Relaxed crystal structures

MgGaCrO4 (P4122), relaxed in r2SCAN+U:
{"group": "P4_122", "cell": {"a": 5.855, "c": 8.26}, "sites": [["Mg", "4a", 0, 0.2472, 0], ["Ga", "4c", 0.2501, 0.2501, 0.375], ["Cr", "4b", 0.5, 0.2489, 0], ["O", "8d", 0.0127, 0.2578, 0.7511], ["O", "8d", 0.2566, 0.4898, 0.9912]]}

LiMnCrO4 (P4122), relaxed in r2SCAN+U:
{"group": "P4_122", "cell": {"a": 5.797, "c": 8.167}, "sites": [["Mn", "4a", 0, 0.2475, 0], ["Li", "4c", 0.2513, 0.2513, 0.375], ["Cr", "4b", 0.5, 0.2468, 0], ["O", "8d", 0.0205, 0.2415, 0.7664], ["O", "8d", 0.2403, 0.4682, 0.9924]]}

ZnCrRhO4 (P4122), relaxed in r2SCAN+U:
{"group": "P4_122", "cell": {"a": 5.949, "c": 8.43}, "sites": [["Rh", "4a", 0, 0.2581, 0], ["Zn", "4c", 0.2457, 0.2457, 0.375], ["Cr", "4b", 0.5, 0.2574, 0], ["O", "8d", 0.0276, 0.2557, 0.7581], ["O", "8d", 0.2573, 0.4877, 0.9869]]}

LiPtCrO4 (P4122), relaxed in r2SCAN+U:
{"group": "P4_122", "cell": {"a": 5.973, "c": 8.458}, "sites": [["Pt", "4a", 0, 0.2606, 0], ["Li", "4c", 0.2473, 0.2473, 0.375], ["Cr", "4b", 0.5, 0.2634, 0], ["O", "8d", 0.0335, 0.2545, 0.7618], ["O", "8d", 0.2538, 0.4842, 0.9861]]}

LiPdCrO4 (P4122), relaxed in r2SCAN+U:
{"group": "P4_122", "cell": {"a": 5.932, "c": 8.376}, "sites": [["Pd", "4a", 0, 0.2566, 0], ["Li", "4c", 0.248, 0.248, 0.375], ["Cr", "4b", 0.5, 0.2588, 0], ["O", "8d", 0.0295, 0.2539, 0.761], ["O", "8d", 0.2524, 0.481, 0.9874]]}

CuPtCrO4 (P4122), relaxed in r2SCAN+U:
{"group": "P4_122", "cell": {"a": 6.015, "c": 8.524}, "sites": [["Pt", "4a", 0, 0.2608, 0], ["Cu", "4c", 0.2449, 0.2449, 0.375], ["Cr", "4b", 0.5, 0.2624, 0], ["O", "8d", 0.0334, 0.2553, 0.7611], ["O", "8d", 0.2556, 0.4836, 0.9849]]}

AgPdCrO4 (P4122), relaxed in r2SCAN+U:
{"group": "P4_122", "cell": {"a": 6.172, "c": 8.749}, "sites": [["Pd", "4a", 0, 0.2571, 0], ["Ag", "4c", 0.2446, 0.2446, 0.375], ["Cr", "4b", 0.5, 0.2581, 0], ["O", "8d", 0.046, 0.2544, 0.7695], ["O", "8d", 0.254, 0.465, 0.9781]]}

AgPdCrO4 (Pnma), relaxed in r2SCAN+U:
{"group": "Pnma", "cell": {"a": 9.205, "b": 3.018, "c": 10.871}, "sites": [["Ag", "4c", 0.764, 0.25, 0.6605], ["Cr", "4c", 0.4192, 0.25, 0.0981], ["Pd", "4c", 0.4451, 0.25, 0.6153], ["O", "4c", 0.1962, 0.25, 0.1523], ["O", "4c", 0.1106, 0.25, 0.4818], ["O", "4c", 0.5345, 0.25, 0.7884], ["O", "4c", 0.4146, 0.25, 0.4297]]}

LiPdCrO4 (Imma), relaxed in r2SCAN+U:
{"group": "Imma", "cell": {"a": 5.843, "b": 6.01, "c": 8.394}, "sites": [["Li", "4e", 0, 0.25, 0.1373], ["Pd", "4b", 0, 0, 0.5], ["Cr", "4d", 0.25, 0.25, 0.75], ["O", "8h", 0, 0.0271, 0.7391], ["O", "8i", 0.229, 0.25, 0.5131]]}

LiPdCrO4 (Imma), relaxed in r2SCAN+U:
{"group": "Imma", "cell": {"a": 5.588, "b": 5.828, "c": 9.693}, "sites": [["Pd", "4a", 0, 0, 0], ["Li", "4d", 0.25, 0.25, 0.75], ["Cr", "4e", 0, 0.25, 0.3819], ["O", "8h", 0, 0.0127, 0.2893], ["O", "8i", 0.2509, 0.25, 0.0009]]}

LiPdCrO4 (P2/m), relaxed in r2SCAN+U:
{"group": "P2/m", "cell": {"a": 5.133, "b": 2.971, "c": 5.153, "beta": 110.38}, "sites": [["Pd", "1a", 0, 0, 0], ["Cr", "1e", 0.5, 0.5, 0], ["Li", "1f", 0, 0.5, 0.5], ["O", "2m", 0.7437, 0, 0.2179], ["O", "2n", 0.24, 0.5, 0.214]]}
